Relaxed structures from a DFT study of the fcc Ir(001) / 6.8 F atoms per nm² / fcc Ir(001) junction

They can include metastable forms and reference structures, such as a clean host or a free molecule. Learned potentials proposed many of the starting structures, and made any amorphous part.

The stack (4 F and 76 Ir atoms), relaxed in r2SCAN under constraints:
80
Lattice="7.69 0 0 0 7.69 0 0 0 33" pbc="T T F"
Ir 1.922 0 6.5
Ir 5.767 0 6.5
Ir 0 1.922 6.5
Ir 3.845 1.922 6.5
Ir 1.922 3.845 6.5
Ir 5.767 3.845 6.5
Ir 0 5.767 6.5
Ir 3.845 5.767 6.5
Ir 0 0 8.422
Ir 3.845 0 8.422
Ir 1.922 1.922 8.422
Ir 5.767 1.922 8.422
Ir 0 3.845 8.422
Ir 3.845 3.845 8.422
Ir 1.922 5.767 8.422
Ir 5.767 5.767 8.422
Ir 5.755 0 10.323
Ir 0.001 1.924 10.335
Ir 3.85 1.934 10.338
Ir 1.924 3.853 10.324
Ir 7.68 5.762 10.336
Ir 1.929 7.683 10.331
Ir 5.776 3.835 10.382
Ir 3.843 5.771 10.354
Ir 5.832 5.864 12.24
Ir 0.013 0.028 12.26
Ir 1.893 1.901 12.265
Ir 5.767 1.95 12.283
Ir 3.745 3.772 12.251
Ir 7.677 3.845 12.273
Ir 1.94 5.754 12.27
Ir 3.86 7.685 12.282
F 4.676 4.934 13.654
Ir 3.752 1.854 14.116
Ir 0.077 5.862 14.083
Ir 5.811 0.095 14.165
Ir 0.014 1.898 14.198
Ir 1.833 3.803 14.181
Ir 1.999 7.597 14.192
F 6.502 4.713 15.14
F 4.722 3.193 15.312
Ir 2.013 1.845 16.129
F 4.626 5.588 16.077
Ir 1.86 5.705 16.115
Ir 0.009 7.597 16.122
Ir 3.867 7.651 16.097
Ir 5.903 1.787 16.248
Ir 0.124 3.665 16.262
Ir 3.911 1.822 18.031
Ir 2.024 3.745 18.017
Ir 0.043 5.669 18.032
Ir 3.893 5.652 18.012
Ir 1.956 7.603 18.046
Ir 0.085 1.807 18.073
Ir 5.867 3.711 18.128
Ir 5.832 7.585 18.053
Ir 3.914 3.73 19.944
Ir 2.03 5.656 19.948
Ir 5.855 5.668 19.949
Ir 1.997 1.817 19.982
Ir 5.833 1.806 19.996
Ir 0.087 3.749 19.99
Ir 0.078 7.575 19.984
Ir 3.918 7.569 19.971
Ir 0.076 1.813 21.888
Ir 3.921 1.813 21.888
Ir 1.998 3.736 21.888
Ir 5.843 3.736 21.888
Ir 0.076 5.658 21.888
Ir 3.921 5.658 21.888
Ir 1.998 7.581 21.888
Ir 5.843 7.581 21.888
Ir 1.998 1.813 23.811
Ir 5.843 1.813 23.811
Ir 0.076 3.736 23.811
Ir 3.921 3.736 23.811
Ir 1.998 5.658 23.811
Ir 5.843 5.658 23.811
Ir 0.076 7.581 23.811
Ir 3.921 7.581 23.811

The stack (4 F and 84 Ir atoms), relaxed in r2SCAN under constraints:
88
Lattice="7.69 0 0 0 7.69 0 0 0 33" pbc="T T F"
Ir 1.922 0 6.5
Ir 5.767 0 6.5
Ir 0 1.922 6.5
Ir 3.845 1.922 6.5
Ir 1.922 3.845 6.5
Ir 5.767 3.845 6.5
Ir 0 5.767 6.5
Ir 3.845 5.767 6.5
Ir 0 0 8.422
Ir 3.845 0 8.422
Ir 1.922 1.922 8.422
Ir 5.767 1.922 8.422
Ir 0 3.845 8.422
Ir 3.845 3.845 8.422
Ir 1.922 5.767 8.422
Ir 5.767 5.767 8.422
Ir 1.923 0.005 10.329
Ir 3.839 1.907 10.322
Ir 1.916 3.84 10.345
Ir 5.782 3.85 10.323
Ir 3.849 5.774 10.345
Ir 7.684 5.768 10.328
Ir 0.004 1.921 10.371
Ir 5.768 7.685 10.372
Ir 5.671 2.018 12.192
Ir 0.121 7.568 12.227
Ir 3.82 0.002 12.315
Ir 1.894 1.919 12.29
Ir 3.827 3.863 12.254
Ir 7.687 3.869 12.316
Ir 1.961 5.727 12.271
Ir 5.77 5.795 12.291
F 6.738 0.952 13.517
Ir 3.778 1.999 14.105
Ir 5.69 3.911 14.105
Ir 1.905 3.794 14.2
Ir 0.02 5.71 14.22
Ir 3.893 5.783 14.201
Ir 1.979 7.668 14.22
F 5.168 0.888 15.162
F 6.798 2.52 15.165
F 0.091 7.6 15.301
Ir 3.914 3.775 16.14
Ir 2.077 1.88 16.182
Ir 5.809 5.611 16.182
Ir 2.005 5.683 16.177
Ir 0.172 3.817 16.264
Ir 3.871 7.517 16.265
Ir 0.073 5.714 18.045
Ir 1.974 7.614 18.045
Ir 0.103 1.83 18.094
Ir 3.958 1.836 18.052
Ir 5.853 3.73 18.05
Ir 2.023 3.762 18.09
Ir 3.928 5.663 18.089
Ir 5.857 7.587 18.093
Ir 5.844 1.843 19.936
Ir 2.011 1.835 19.986
Ir 0.083 3.759 19.979
Ir 3.928 3.759 19.992
Ir 2.001 5.688 19.991
Ir 5.853 5.677 19.986
Ir 0.082 7.606 19.964
Ir 3.928 7.606 19.979
Ir 0.091 1.845 21.903
Ir 3.924 1.833 21.91
Ir 2.009 3.761 21.923
Ir 5.854 3.765 21.911
Ir 0.086 5.675 21.91
Ir 3.927 5.68 21.923
Ir 2.013 7.603 21.909
Ir 5.843 7.598 21.903
Ir 2.008 1.836 23.829
Ir 5.853 1.836 23.829
Ir 0.086 3.758 23.829
Ir 3.931 3.758 23.829
Ir 2.008 5.681 23.829
Ir 5.853 5.681 23.829
Ir 0.086 7.603 23.829
Ir 3.931 7.603 23.829
Ir 0.086 1.836 25.752
Ir 3.931 1.836 25.752
Ir 2.008 3.758 25.752
Ir 5.853 3.758 25.752
Ir 0.086 5.681 25.752
Ir 3.931 5.681 25.752
Ir 2.008 7.603 25.752
Ir 5.853 7.603 25.752

One of the parted halves (2 F and 38 Ir atoms), relaxed in r2SCAN with the first 16 atoms held:
40
Lattice="7.69 0 0 0 7.69 0 0 0 33" pbc="T T F"
Ir 1.922 0 6.5
Ir 5.767 0 6.5
Ir 0 1.922 6.5
Ir 3.845 1.922 6.5
Ir 1.922 3.845 6.5
Ir 5.767 3.845 6.5
Ir 0 5.767 6.5
Ir 3.845 5.767 6.5
Ir 0 0 8.422
Ir 3.845 0 8.422
Ir 1.922 1.922 8.422
Ir 5.767 1.922 8.422
Ir 0 3.845 8.422
Ir 3.845 3.845 8.422
Ir 1.922 5.767 8.422
Ir 5.767 5.767 8.422
Ir 1.927 0.004 10.338
Ir 5.775 0.008 10.339
Ir 3.841 1.919 10.338
Ir 7.682 1.915 10.339
Ir 1.913 3.835 10.348
Ir 5.772 3.848 10.338
Ir 3.855 5.777 10.348
Ir 7.685 5.764 10.338
Ir 3.853 3.836 12.208
Ir 1.915 5.775 12.206
Ir 3.884 0.03 12.319
Ir 7.67 0.02 12.251
Ir 1.881 1.893 12.319
Ir 5.786 1.904 12.252
Ir 7.659 3.803 12.323
Ir 5.798 5.812 12.322
Ir 1.938 3.859 14.023
Ir 3.83 5.753 14.023
Ir 3.763 1.971 14.086
Ir 5.718 3.926 14.085
Ir 0.052 5.69 14.082
Ir 2.001 7.638 14.083
F 5.16 2.53 15.569
F 0.595 7.096 15.567

One of the parted halves (2 F and 46 Ir atoms), relaxed in r2SCAN with the first 16 atoms held:
48
Lattice="7.69 0 0 0 7.69 0 0 0 33" pbc="T T F"
Ir 3.77 0.075 23.827
Ir 7.615 0.075 23.827
Ir 1.848 1.997 23.827
Ir 5.693 1.997 23.827
Ir 3.77 3.92 23.827
Ir 7.615 3.92 23.827
Ir 1.848 5.842 23.827
Ir 5.693 5.842 23.827
Ir 1.848 0.075 25.749
Ir 5.693 0.075 25.749
Ir 3.77 1.997 25.749
Ir 7.615 1.997 25.749
Ir 1.848 3.92 25.749
Ir 5.693 3.92 25.749
Ir 3.77 5.842 25.749
Ir 7.615 5.842 25.749
F 0.52 2.6 14.756
F 5.089 7.167 14.757
Ir 3.687 0.024 16.242
Ir 1.923 2.056 16.243
Ir 7.667 4.003 16.242
Ir 5.636 5.765 16.242
Ir 3.751 3.94 16.308
Ir 1.862 5.828 16.308
Ir 1.808 0.11 18.017
Ir 3.804 1.968 18.016
Ir 5.722 3.886 18.017
Ir 7.58 5.881 18.018
Ir 5.706 0.093 18.091
Ir 7.596 1.984 18.092
Ir 1.837 3.915 18.132
Ir 3.775 5.853 18.131
Ir 3.766 0.083 19.981
Ir 7.604 0.086 19.982
Ir 1.848 1.993 19.982
Ir 5.699 1.99 19.982
Ir 3.78 3.908 19.964
Ir 7.607 3.925 19.981
Ir 5.696 5.841 19.98
Ir 1.833 5.858 19.964
Ir 1.855 0.07 21.912
Ir 5.681 0.065 21.908
Ir 3.761 2.004 21.911
Ir 7.624 2.009 21.908
Ir 1.852 3.925 21.921
Ir 5.685 3.93 21.912
Ir 3.763 5.839 21.92
Ir 7.62 5.834 21.912

One of the parted halves (1 F and 38 Ir atoms), relaxed in r2SCAN with the first 16 atoms held:
39
Lattice="7.69 0 0 0 7.69 0 0 0 33" pbc="T T F"
Ir 1.922 0 6.5
Ir 5.767 0 6.5
Ir 0 1.922 6.5
Ir 3.845 1.922 6.5
Ir 1.922 3.845 6.5
Ir 5.767 3.845 6.5
Ir 0 5.767 6.5
Ir 3.845 5.767 6.5
Ir 0 0 8.422
Ir 3.845 0 8.422
Ir 1.922 1.922 8.422
Ir 5.767 1.922 8.422
Ir 0 3.845 8.422
Ir 3.845 3.845 8.422
Ir 1.922 5.767 8.422
Ir 5.767 5.767 8.422
Ir 3.842 1.922 10.335
Ir 1.914 3.843 10.342
Ir 5.769 3.848 10.335
Ir 0 5.764 10.337
Ir 3.847 5.775 10.341
Ir 1.927 7.689 10.337
Ir 0.005 1.918 10.352
Ir 5.772 7.685 10.352
Ir 3.844 3.845 12.203
Ir 1.907 5.783 12.227
Ir 3.882 0.025 12.326
Ir 7.665 0.025 12.259
Ir 1.853 1.893 12.291
Ir 5.787 1.902 12.278
Ir 7.664 3.805 12.327
Ir 5.799 5.839 12.295
Ir 3.804 2.004 14.036
Ir 1.941 3.863 14.03
Ir 5.685 3.885 14.035
Ir 3.825 5.749 14.03
Ir 0.006 5.673 14.091
Ir 2.016 7.684 14.091
F 0.65 7.04 15.57

One of the parted halves (3 F and 46 Ir atoms), relaxed in r2SCAN with the first 16 atoms held:
49
Lattice="7.69 0 0 0 7.69 0 0 0 33" pbc="T T F"
Ir 3.77 0.075 23.827
Ir 7.615 0.075 23.827
Ir 1.848 1.997 23.827
Ir 5.693 1.997 23.827
Ir 3.77 3.92 23.827
Ir 7.615 3.92 23.827
Ir 1.848 5.842 23.827
Ir 5.693 5.842 23.827
Ir 1.848 0.075 25.749
Ir 5.693 0.075 25.749
Ir 3.77 1.997 25.749
Ir 7.615 1.997 25.749
Ir 1.848 3.92 25.749
Ir 5.693 3.92 25.749
Ir 3.77 5.842 25.749
Ir 7.615 5.842 25.749
F 0.549 2.62 14.759
F 4.641 3.047 14.789
F 5.073 7.145 14.76
Ir 3.693 0.022 16.249
Ir 3.732 3.96 16.211
Ir 7.669 3.999 16.249
Ir 1.877 1.997 16.258
Ir 1.882 5.81 16.319
Ir 5.696 5.813 16.256
Ir 1.81 0.092 18.027
Ir 3.796 1.969 18.016
Ir 5.722 3.895 18.015
Ir 7.598 5.881 18.028
Ir 5.709 0.091 18.092
Ir 7.599 1.982 18.091
Ir 1.868 3.899 18.117
Ir 3.793 5.823 18.116
Ir 3.769 0.097 19.981
Ir 7.609 0.082 19.985
Ir 1.844 1.995 19.987
Ir 5.703 1.988 19.969
Ir 3.786 3.904 19.956
Ir 7.595 3.922 19.98
Ir 1.845 5.846 19.961
Ir 5.695 5.846 19.986
Ir 1.855 0.068 21.91
Ir 5.682 0.065 21.906
Ir 3.759 2.004 21.913
Ir 7.624 2.008 21.906
Ir 1.849 3.925 21.92
Ir 5.686 3.931 21.913
Ir 3.764 5.843 21.919
Ir 7.623 5.834 21.91

One of the parted halves (3 F and 38 Ir atoms), relaxed in r2SCAN with the first 16 atoms held:
41
Lattice="7.69 0 0 0 7.69 0 0 0 33" pbc="T T F"
Ir 1.922 0 6.5
Ir 5.767 0 6.5
Ir 0 1.922 6.5
Ir 3.845 1.922 6.5
Ir 1.922 3.845 6.5
Ir 5.767 3.845 6.5
Ir 0 5.767 6.5
Ir 3.845 5.767 6.5
Ir 0 0 8.422
Ir 3.845 0 8.422
Ir 1.922 1.922 8.422
Ir 5.767 1.922 8.422
Ir 0 3.845 8.422
Ir 3.845 3.845 8.422
Ir 1.922 5.767 8.422
Ir 5.767 5.767 8.422
Ir 1.924 0.019 10.336
Ir 5.773 0.005 10.332
Ir 3.845 1.921 10.332
Ir 7.68 1.913 10.35
Ir 5.787 3.847 10.336
Ir 3.845 5.768 10.35
Ir 7.687 5.768 10.332
Ir 1.91 3.832 10.356
Ir 7.669 0.017 12.249
Ir 5.785 1.9 12.249
Ir 3.824 3.823 12.22
Ir 1.901 5.747 12.221
Ir 3.883 0.013 12.305
Ir 1.892 1.894 12.32
Ir 7.66 3.811 12.323
Ir 5.781 5.807 12.307
Ir 3.813 5.737 14.014
Ir 3.812 1.918 14.068
Ir 1.957 3.878 14.117
Ir 5.716 3.921 14.073
Ir 7.684 5.735 14.068
Ir 2 7.64 14.078
F 5.152 2.536 15.557
F 1.056 2.983 15.557
F 0.618 7.071 15.561

One of the parted halves (1 F and 46 Ir atoms), relaxed in r2SCAN with the first 16 atoms held:
47
Lattice="7.69 0 0 0 7.69 0 0 0 33" pbc="T T F"
Ir 3.77 0.075 23.827
Ir 7.615 0.075 23.827
Ir 1.848 1.997 23.827
Ir 5.693 1.997 23.827
Ir 3.77 3.92 23.827
Ir 7.615 3.92 23.827
Ir 1.848 5.842 23.827
Ir 5.693 5.842 23.827
Ir 1.848 0.075 25.749
Ir 5.693 0.075 25.749
Ir 3.77 1.997 25.749
Ir 7.615 1.997 25.749
Ir 1.848 3.92 25.749
Ir 5.693 3.92 25.749
Ir 3.77 5.842 25.749
Ir 7.615 5.842 25.749
F 0.558 2.641 14.756
Ir 1.936 2.015 16.237
Ir 7.623 4.018 16.235
Ir 3.743 3.946 16.303
Ir 1.862 5.827 16.302
Ir 5.602 5.801 16.288
Ir 3.717 7.682 16.287
Ir 1.776 0.109 18.048
Ir 3.798 1.974 18.01
Ir 5.719 3.858 18.047
Ir 7.583 5.877 18.012
Ir 5.701 0.092 18.065
Ir 7.589 1.981 18.084
Ir 1.828 3.909 18.114
Ir 3.764 5.846 18.135
Ir 3.765 0.082 19.984
Ir 7.615 0.085 19.967
Ir 1.848 2 19.984
Ir 5.696 2.004 19.967
Ir 3.771 3.911 19.969
Ir 7.611 3.927 19.984
Ir 5.692 5.844 19.983
Ir 1.832 5.851 19.971
Ir 1.855 0.069 21.911
Ir 5.683 0.068 21.9
Ir 3.762 2 21.913
Ir 7.623 2.009 21.909
Ir 1.851 3.925 21.925
Ir 5.683 3.932 21.911
Ir 3.765 5.842 21.922
Ir 7.614 5.837 21.913

One of the parted halves (1 F and 36 Ir atoms), relaxed in r2SCAN with the first 16 atoms held:
37
Lattice="7.69 0 0 0 7.69 0 0 0 33" pbc="T T F"
Ir 1.922 0 6.5
Ir 5.767 0 6.5
Ir 0 1.922 6.5
Ir 3.845 1.922 6.5
Ir 1.922 3.845 6.5
Ir 5.767 3.845 6.5
Ir 0 5.767 6.5
Ir 3.845 5.767 6.5
Ir 0 0 8.422
Ir 3.845 0 8.422
Ir 1.922 1.922 8.422
Ir 5.767 1.922 8.422
Ir 0 3.845 8.422
Ir 3.845 3.845 8.422
Ir 1.922 5.767 8.422
Ir 5.767 5.767 8.422
Ir 3.845 1.929 10.318
Ir 1.923 3.843 10.331
Ir 5.767 3.844 10.331
Ir 0 5.762 10.321
Ir 3.845 5.781 10.346
Ir 1.915 0 10.367
Ir 5.775 -0.001 10.367
Ir 0.001 1.917 10.371
Ir 0 3.764 12.242
Ir -0.001 7.681 12.235
Ir 3.845 7.682 12.204
Ir 1.937 1.874 12.279
Ir 5.754 1.874 12.279
Ir 3.845 3.897 12.261
Ir 1.957 5.81 12.28
Ir 5.733 5.811 12.28
Ir 3.846 2.006 14.041
Ir 1.905 3.859 13.954
Ir 5.784 3.858 13.954
Ir 0 5.636 13.953
F 3.84 1.338 15.81

One of the parted halves (3 F and 48 Ir atoms), relaxed in r2SCAN with the first 16 atoms held:
51
Lattice="7.69 0 0 0 7.69 0 0 0 33" pbc="T T F"
Ir 3.77 0.075 23.827
Ir 7.615 0.075 23.827
Ir 1.848 1.997 23.827
Ir 5.693 1.997 23.827
Ir 3.77 3.92 23.827
Ir 7.615 3.92 23.827
Ir 1.848 5.842 23.827
Ir 5.693 5.842 23.827
Ir 1.848 0.075 25.749
Ir 5.693 0.075 25.749
Ir 3.77 1.997 25.749
Ir 7.615 1.997 25.749
Ir 1.848 3.92 25.749
Ir 5.693 3.92 25.749
Ir 3.77 5.842 25.749
Ir 7.615 5.842 25.749
F 3.599 5.828 12.68
Ir 3.654 5.837 14.527
F 6.669 7.04 14.634
F 6.815 3.101 14.707
Ir 3.693 0.034 16.218
Ir 0.033 0.089 16.212
Ir 3.69 3.936 16.231
Ir 7.673 3.968 16.195
Ir 1.827 5.827 16.224
Ir 5.629 5.811 16.172
Ir 1.884 1.988 16.273
Ir 5.686 0.105 18.033
Ir 3.803 1.994 18.027
Ir 7.575 1.975 18.024
Ir 5.691 3.897 18.017
Ir 1.817 0.08 18.102
Ir 1.811 3.897 18.089
Ir 3.789 5.849 18.106
Ir 7.591 5.823 18.055
Ir 5.682 1.992 19.937
Ir 3.784 0.063 19.993
Ir 7.609 0.085 19.968
Ir 1.863 1.999 19.988
Ir 3.788 3.929 19.983
Ir 7.604 3.924 19.958
Ir 1.85 5.84 19.982
Ir 5.684 5.847 19.999
Ir 1.845 0.078 21.919
Ir 5.699 0.07 21.915
Ir 3.765 1.998 21.9
Ir 7.624 2.003 21.906
Ir 1.845 3.917 21.917
Ir 5.696 3.924 21.91
Ir 3.764 5.84 21.921
Ir 7.615 5.845 21.916

One of the parted halves (2 F and 38 Ir atoms), relaxed in r2SCAN with the first 16 atoms held:
40
Lattice="7.69 0 0 0 7.69 0 0 0 33" pbc="T T F"
Ir 1.922 0 6.5
Ir 5.767 0 6.5
Ir 0 1.922 6.5
Ir 3.845 1.922 6.5
Ir 1.922 3.845 6.5
Ir 5.767 3.845 6.5
Ir 0 5.767 6.5
Ir 3.845 5.767 6.5
Ir 0 0 8.422
Ir 3.845 0 8.422
Ir 1.922 1.922 8.422
Ir 5.767 1.922 8.422
Ir 0 3.845 8.422
Ir 3.845 3.845 8.422
Ir 1.922 5.767 8.422
Ir 5.767 5.767 8.422
Ir 1.927 0.004 10.338
Ir 5.775 0.007 10.339
Ir 3.841 1.918 10.338
Ir 7.682 1.915 10.339
Ir 1.913 3.836 10.348
Ir 5.772 3.848 10.338
Ir 3.854 5.777 10.348
Ir 7.685 5.764 10.338
Ir 3.852 3.837 12.208
Ir 1.915 5.775 12.208
Ir 3.885 0.029 12.319
Ir 7.671 0.019 12.252
Ir 1.883 1.893 12.319
Ir 5.787 1.903 12.252
Ir 7.66 3.801 12.322
Ir 5.798 5.81 12.322
Ir 1.937 3.859 14.025
Ir 3.831 5.754 14.024
Ir 3.766 1.971 14.084
Ir 5.718 3.923 14.082
Ir 0.05 5.688 14.083
Ir 2.002 7.641 14.084
F 5.167 2.524 15.568
F 0.605 7.089 15.57

One of the parted halves (2 F and 46 Ir atoms), relaxed in r2SCAN with the first 16 atoms held:
48
Lattice="7.69 0 0 0 7.69 0 0 0 33" pbc="T T F"
Ir 3.77 0.075 23.827
Ir 7.615 0.075 23.827
Ir 1.848 1.997 23.827
Ir 5.693 1.997 23.827
Ir 3.77 3.92 23.827
Ir 7.615 3.92 23.827
Ir 1.848 5.842 23.827
Ir 5.693 5.842 23.827
Ir 1.848 0.075 25.749
Ir 5.693 0.075 25.749
Ir 3.77 1.997 25.749
Ir 7.615 1.997 25.749
Ir 1.848 3.92 25.749
Ir 5.693 3.92 25.749
Ir 3.77 5.842 25.749
Ir 7.615 5.842 25.749
F 0.528 2.596 14.756
F 5.104 7.171 14.758
Ir 3.692 0.018 16.242
Ir 1.929 2.051 16.241
Ir 7.67 3.999 16.24
Ir 5.639 5.763 16.241
Ir 3.754 3.936 16.307
Ir 1.865 5.824 16.306
Ir 1.813 0.106 18.015
Ir 3.808 1.965 18.016
Ir 5.726 3.883 18.016
Ir 7.584 5.877 18.017
Ir 5.709 0.09 18.09
Ir 7.6 1.98 18.089
Ir 1.842 3.911 18.13
Ir 3.779 5.849 18.131
Ir 3.769 0.08 19.981
Ir 7.607 0.083 19.98
Ir 1.851 1.99 19.98
Ir 5.702 1.988 19.981
Ir 3.783 3.906 19.963
Ir 7.61 3.922 19.98
Ir 5.699 5.839 19.98
Ir 1.836 5.855 19.963
Ir 1.856 0.068 21.911
Ir 5.683 0.064 21.907
Ir 3.762 2.003 21.911
Ir 7.626 2.008 21.907
Ir 1.854 3.924 21.92
Ir 5.686 3.928 21.911
Ir 3.765 5.837 21.92
Ir 7.622 5.833 21.911

One of the parted halves (2 F and 36 Ir atoms), relaxed in r2SCAN with the first 16 atoms held:
38
Lattice="7.69 0 0 0 7.69 0 0 0 33" pbc="T T F"
Ir 1.922 0 6.5
Ir 5.767 0 6.5
Ir 0 1.922 6.5
Ir 3.845 1.922 6.5
Ir 1.922 3.845 6.5
Ir 5.767 3.845 6.5
Ir 0 5.767 6.5
Ir 3.845 5.767 6.5
Ir 0 0 8.422
Ir 3.845 0 8.422
Ir 1.922 1.922 8.422
Ir 5.767 1.922 8.422
Ir 0 3.845 8.422
Ir 3.845 3.845 8.422
Ir 1.922 5.767 8.422
Ir 5.767 5.767 8.422
Ir 3.845 1.925 10.318
Ir 1.923 3.846 10.327
Ir 5.767 3.844 10.329
Ir -0.001 5.762 10.314
Ir 1.928 0.002 10.361
Ir 5.762 0.003 10.359
Ir 7.688 1.913 10.352
Ir 3.848 5.769 10.364
Ir 3.852 0 12.224
Ir 7.685 0.005 12.204
Ir 1.868 1.881 12.275
Ir 5.789 1.891 12.283
Ir 7.674 3.81 12.276
Ir 3.864 3.924 12.271
Ir 1.937 5.818 12.276
Ir 5.778 5.797 12.288
Ir 3.786 1.998 13.931
Ir 1.939 3.829 13.946
Ir 5.763 3.837 13.994
Ir 0.048 5.753 14.008
F 0.069 6.318 15.8
F 5.772 3.718 15.882

One of the parted halves (2 F and 48 Ir atoms), relaxed in r2SCAN with the first 16 atoms held:
50
Lattice="7.69 0 0 0 7.69 0 0 0 33" pbc="T T F"
Ir 3.77 0.075 23.827
Ir 7.615 0.075 23.827
Ir 1.848 1.997 23.827
Ir 5.693 1.997 23.827
Ir 3.77 3.92 23.827
Ir 7.615 3.92 23.827
Ir 1.848 5.842 23.827
Ir 5.693 5.842 23.827
Ir 1.848 0.075 25.749
Ir 5.693 0.075 25.749
Ir 3.77 1.997 25.749
Ir 7.615 1.997 25.749
Ir 1.848 3.92 25.749
Ir 5.693 3.92 25.749
Ir 3.77 5.842 25.749
Ir 7.615 5.842 25.749
F 3.797 5.823 12.697
Ir 3.756 5.83 14.544
F 6.812 3.087 14.709
Ir 3.708 0.048 16.222
Ir 3.707 3.942 16.224
Ir 7.674 3.975 16.188
Ir 1.837 5.834 16.208
Ir 5.673 5.879 16.204
Ir 7.656 0.016 16.265
Ir 1.875 1.969 16.272
Ir 5.7 0.106 18.037
Ir 3.805 1.997 18.024
Ir 7.574 1.992 18.011
Ir 5.696 3.883 18.032
Ir 1.84 0.084 18.105
Ir 1.814 3.892 18.077
Ir 3.777 5.836 18.107
Ir 7.598 5.816 18.055
Ir 5.678 1.994 19.939
Ir 3.767 0.063 19.983
Ir 7.61 0.088 19.973
Ir 1.857 2.003 19.988
Ir 3.786 3.929 19.985
Ir 7.606 3.922 19.964
Ir 1.852 5.836 19.987
Ir 5.684 5.848 19.998
Ir 1.841 0.078 21.92
Ir 5.696 0.071 21.91
Ir 3.764 1.997 21.902
Ir 7.622 1.999 21.912
Ir 1.845 3.916 21.921
Ir 5.696 3.926 21.912
Ir 3.765 5.842 21.922
Ir 7.617 5.845 21.913
